Relaxed structures from a DFT study of the gas-phase insertion SiCl(CH3)3 + SiH2 → CH3Si(CH3)2SiH2Cl

They can include metastable forms and fragments. Learned potentials proposed many of the starting structures.

A free molecule (3 C, 1 Cl, 11 H and 2 Si atoms, singlet), relaxed in ωB97X-D3(BJ):
17
pbc="F F F"
C 1.482 -0.707 0.97
H 2.476 -0.494 0.545
H 1.44 -0.265 1.978
H 1.382 -1.799 1.073
Si 0.134 0.001 -0.121
C 0.333 1.856 -0.285
H -0.45 2.288 -0.927
H 1.311 2.104 -0.727
H 0.27 2.344 0.701
C 0.15 -0.818 -1.808
H -0.65 -0.424 -2.454
H 1.112 -0.635 -2.315
H 0.015 -1.908 -1.727
Si -1.909 -0.401 0.927
H -2.187 -1.84 1.181
H -3.08 0.168 0.208
Cl -1.829 0.532 2.781

The reactants' complex (3 C, 1 Cl, 11 H and 2 Si atoms, singlet), relaxed in ωB97X-D3(BJ):
17
pbc="F F F"
C 0.561 2.205 0.131
H 1.46 2.405 -0.476
H -0.238 2.881 -0.21
H 0.796 2.445 1.179
Si 0.061 0.425 -0.055
C 1.313 -0.742 0.648
H 1.506 -0.522 1.709
H 0.972 -1.783 0.568
H 2.26 -0.634 0.094
C -0.462 0.016 -1.784
H -1.233 0.717 -2.139
H -0.864 -1.006 -1.843
H 0.406 0.088 -2.46
Cl -1.692 0.276 1.147
Si -2.277 -2.121 1.345
H -1.575 -2.338 0.008
H -0.993 -2.313 2.138
